Relaxed surfaces of ZrGeSb (P4/nmm)

Miller indices refer to the conventional cell with roughly a = 3.8 Å, c = 8.7 Å. A slab's termination, or an adsorbate's site, needn't be the most stable one. Unless it was free, the lattice is the bulk crystal's, which may come from another functional.

A (100) slab with Ge2Sb4 beyond the crystal's formula (Ge8Sb10Zr6), relaxed in r2SCAN:
24
Lattice="3.8223 0 0 0 8.6997 0 0 0 28.3781" pbc="T T F"
Sb 0.956 2.423 6.993
Ge 2.867 0.434 7.055
Sb 0.956 6.689 7.853
Zr 2.867 2.162 9.37
Sb 2.867 5.154 9.383
Ge 0.956 0.105 9.485
Sb 0.956 3.397 11.279
Zr 0.956 6.515 11.325
Ge 2.867 8.671 11.31
Zr 2.867 2.168 13.212
Ge 0.956 8.689 13.249
Sb 2.867 5.34 13.258
Ge 2.867 0.011 15.129
Sb 0.956 3.359 15.12
Zr 0.956 6.531 15.166
Ge 0.956 0.029 17.068
Zr 2.867 2.185 17.053
Sb 2.867 5.302 17.099
Ge 2.867 8.595 18.893
Sb 0.956 3.545 18.995
Zr 0.956 6.538 19.008
Sb 2.867 2.011 20.525
Ge 0.956 8.266 21.323
Sb 2.867 6.277 21.385

A (100) slab with Ge4Sb2 beyond the crystal's formula (Ge10Sb8Zr6), relaxed in r2SCAN:
24
Lattice="3.8223 0 0 0 8.6997 0 0 0 28.3781" pbc="T T F"
Ge 2.867 0.216 7.148
Sb 0.956 2.255 7.061
Ge 0.956 6.668 7.998
Sb 2.867 5.229 9.282
Ge 0.956 0.067 9.436
Zr 2.867 2.173 9.42
Sb 0.956 3.395 11.31
Zr 0.956 6.51 11.31
Ge 2.867 8.697 11.338
Zr 2.867 2.175 13.232
Sb 2.867 5.337 13.229
Ge 0.956 8.681 13.217
Sb 0.956 3.363 15.149
Zr 0.956 6.524 15.146
Ge 2.867 0.018 15.161
Ge 0.956 0.002 17.04
Zr 2.867 2.189 17.068
Sb 2.867 5.305 17.068
Ge 2.867 8.633 18.942
Zr 0.956 6.526 18.958
Sb 0.956 3.47 19.096
Ge 2.867 2.032 20.38
Ge 0.956 8.484 21.23
Sb 2.867 6.445 21.317

A (100) slab with Ge8Sb6 beyond the crystal's formula (Ge14Sb12Zr6), relaxed in r2SCAN:
32
Lattice="7.6446 0 0 0 8.6997 0 0 0 26.4669" pbc="T T F"
Sb 0.956 3.973 8.651
Sb 2.899 6.039 8.861
Sb 6.656 6.039 8.861
Ge 0.956 8.089 9.073
Ge 4.778 8.384 9.382
Ge 2.912 1.614 9.866
Ge 6.644 1.614 9.866
Sb 4.778 3.101 11.211
Zr 4.778 6.163 11.224
Zr 0.956 6.161 11.252
Sb 0.956 3.018 11.422
Ge 2.864 8.254 11.399
Ge 6.691 8.254 11.399
Zr 2.935 1.778 13.233
Zr 6.621 1.778 13.233
Sb 2.891 4.922 13.233
Sb 6.665 4.922 13.233
Ge 0.956 8.343 13.233
Ge 4.778 8.299 13.233
Sb 0.956 3.018 15.045
Ge 2.864 8.254 15.068
Ge 6.691 8.254 15.068
Zr 0.956 6.161 15.214
Zr 4.778 6.163 15.243
Sb 4.778 3.101 15.256
Ge 2.912 1.614 16.601
Ge 6.644 1.614 16.601
Ge 4.778 8.384 17.085
Ge 0.956 8.089 17.394
Sb 2.899 6.039 17.606
Sb 6.656 6.039 17.606
Sb 0.956 3.973 17.815

A (100) slab with Sb4 beyond the crystal's formula (Ge6Sb10Zr6), relaxed in r2SCAN:
22
Lattice="3.8223 0 0 0 8.6997 0 0 0 32.2004" pbc="T T F"
Sb 0.956 4.426 8.765
Sb 2.867 6.561 8.797
Zr 0.956 6.709 11.205
Ge 2.867 0.146 11.448
Sb 0.956 3.518 11.402
Sb 2.867 5.428 13.026
Ge 0.956 0.065 13.205
Zr 2.867 2.237 13.271
Zr 0.956 6.54 15.137
Ge 2.867 0.01 15.172
Sb 0.956 3.393 15.2
Sb 2.867 5.307 17
Ge 0.956 8.69 17.029
Zr 2.867 2.16 17.064
Zr 0.956 6.463 18.93
Ge 2.867 8.635 18.995
Sb 0.956 3.271 19.175
Sb 2.867 5.181 20.799
Ge 0.956 8.554 20.753
Zr 2.867 1.991 20.995
Sb 0.956 2.139 23.404
Sb 2.867 4.273 23.435

A (100) slab with Sb4Zr2 beyond the crystal's formula (Ge6Sb10Zr8), relaxed in r2SCAN:
24
Lattice="3.8223 0 0 0 8.6997 0 0 0 28.3781" pbc="T T F"
Sb 2.867 0.062 7.267
Sb 0.956 3.623 7.449
Zr 0.956 6.572 7.643
Ge 0.956 0.031 9.414
Zr 2.867 2.213 9.391
Sb 2.867 5.284 9.36
Ge 2.867 0.017 11.334
Sb 0.956 3.369 11.345
Zr 0.956 6.536 11.317
Ge 0.956 0.002 13.205
Sb 2.867 5.303 13.21
Zr 2.867 2.17 13.252
Zr 0.956 6.53 15.126
Sb 0.956 3.397 15.168
Ge 2.867 8.697 15.173
Sb 2.867 5.331 17.033
Ge 0.956 8.683 17.044
Zr 2.867 2.163 17.061
Sb 0.956 3.416 19.018
Zr 0.956 6.487 18.987
Ge 2.867 8.669 18.964
Zr 2.867 2.128 20.735
Sb 2.867 5.076 20.929
Sb 0.956 8.638 21.111

A (100) slab with Sb6 beyond the crystal's formula (Ge10Sb16Zr10), relaxed in r2SCAN:
36
Lattice="3.8223 0 0 0 17.3994 0 0 0 28.3781" pbc="T T F"
Sb 0.956 3.863 7.551
Sb 0.956 13.044 8.715
Sb 2.867 15.229 8.731
Sb 2.867 5.156 9.355
Ge 0.956 0.165 9.527
Zr 2.867 2.275 9.458
Zr 0.956 15.295 11.14
Ge 2.867 0.094 11.333
Sb 0.956 12.118 11.327
Sb 0.956 3.389 11.393
Zr 0.956 6.592 11.383
Ge 2.867 8.71 11.427
Sb 2.867 14.03 13.019
Sb 2.867 5.389 13.24
Ge 0.956 8.709 13.168
Zr 2.867 10.874 13.197
Ge 0.956 0.034 13.278
Zr 2.867 2.202 13.32
Sb 0.956 12.01 15.138
Zr 0.956 15.197 15.058
Ge 2.867 17.365 15.1
Zr 0.956 6.525 15.181
Ge 2.867 8.69 15.21
Sb 0.956 3.369 15.359
Ge 0.956 8.69 16.951
Zr 2.867 10.807 16.995
Sb 2.867 14.01 16.985
Ge 0.956 17.306 17.045
Sb 2.867 5.282 17.051
Zr 2.867 2.105 17.238
Zr 0.956 15.124 18.92
Ge 2.867 17.235 18.851
Sb 0.956 12.244 19.023
Sb 0.956 2.17 19.648
Sb 2.867 4.355 19.664
Sb 2.867 13.537 20.827

A (100) slab with Ge2Sb6 beyond the crystal's formula (Ge10Sb14Zr8), relaxed in r2SCAN:
32
Lattice="7.6446 0 0 0 8.6997 0 0 0 28.3781" pbc="T T F"
Sb 4.806 4.615 8.747
Sb 2.9 6.729 8.953
Sb 6.666 6.785 8.976
Ge 4.749 0.089 9.193
Zr 4.767 6.624 11.324
Zr 0.964 6.688 11.259
Ge 2.9 0.078 11.426
Ge 6.642 0.08 11.401
Sb 4.764 3.53 11.371
Sb 0.969 3.634 11.351
Sb 2.826 5.326 13.103
Sb 6.729 5.317 13.066
Ge 0.946 0.046 13.244
Ge 4.781 0.024 13.222
Zr 2.83 2.214 13.22
Zr 6.72 2.212 13.205
Ge 6.699 8.653 15.134
Zr 0.925 6.488 15.173
Zr 4.815 6.486 15.158
Ge 2.863 8.675 15.156
Sb 0.915 3.383 15.312
Sb 4.818 3.374 15.275
Sb 6.675 5.066 17.027
Sb 2.88 5.17 17.007
Ge 1.002 8.62 16.977
Ge 4.744 8.622 16.952
Zr 6.681 2.012 17.119
Zr 2.877 2.076 17.054
Ge 2.896 8.61 19.186
Sb 0.978 1.914 19.402
Sb 4.744 1.97 19.425
Sb 2.839 4.085 19.631

A (100) slab with Sb4Zr2 beyond the crystal's formula (Ge10Sb14Zr12), relaxed in r2SCAN:
36
Lattice="3.8223 0 0 0 17.3994 0 0 0 26.4669" pbc="T T F"
Sb 0.956 17.301 7.257
Sb 2.867 5.092 7.424
Zr 2.867 2.137 7.674
Ge 2.867 0.012 9.436
Sb 0.956 3.433 9.385
Zr 0.956 6.512 9.358
Sb 0.956 12.318 9.354
Ge 2.867 8.654 9.547
Zr 0.956 15.305 9.494
Ge 0.956 0.012 11.35
Zr 2.867 2.18 11.341
Sb 2.867 5.386 11.306
Ge 0.956 8.7 11.279
Zr 2.867 10.87 11.278
Sb 2.867 13.986 11.256
Sb 0.956 3.423 13.233
Zr 0.956 6.526 13.233
Ge 2.867 8.69 13.233
Sb 0.956 12.031 13.233
Zr 0.956 15.225 13.233
Ge 2.867 17.396 13.233
Ge 0.956 0.012 15.117
Zr 2.867 2.18 15.126
Sb 2.867 5.386 15.161
Ge 0.956 8.7 15.188
Zr 2.867 10.87 15.189
Sb 2.867 13.986 15.211
Ge 2.867 8.654 16.92
Ge 2.867 0.012 17.031
Zr 0.956 15.305 16.972
Sb 0.956 3.433 17.082
Zr 0.956 6.512 17.109
Sb 0.956 12.318 17.113
Zr 2.867 2.137 18.793
Sb 2.867 5.092 19.043
Sb 0.956 17.301 19.21
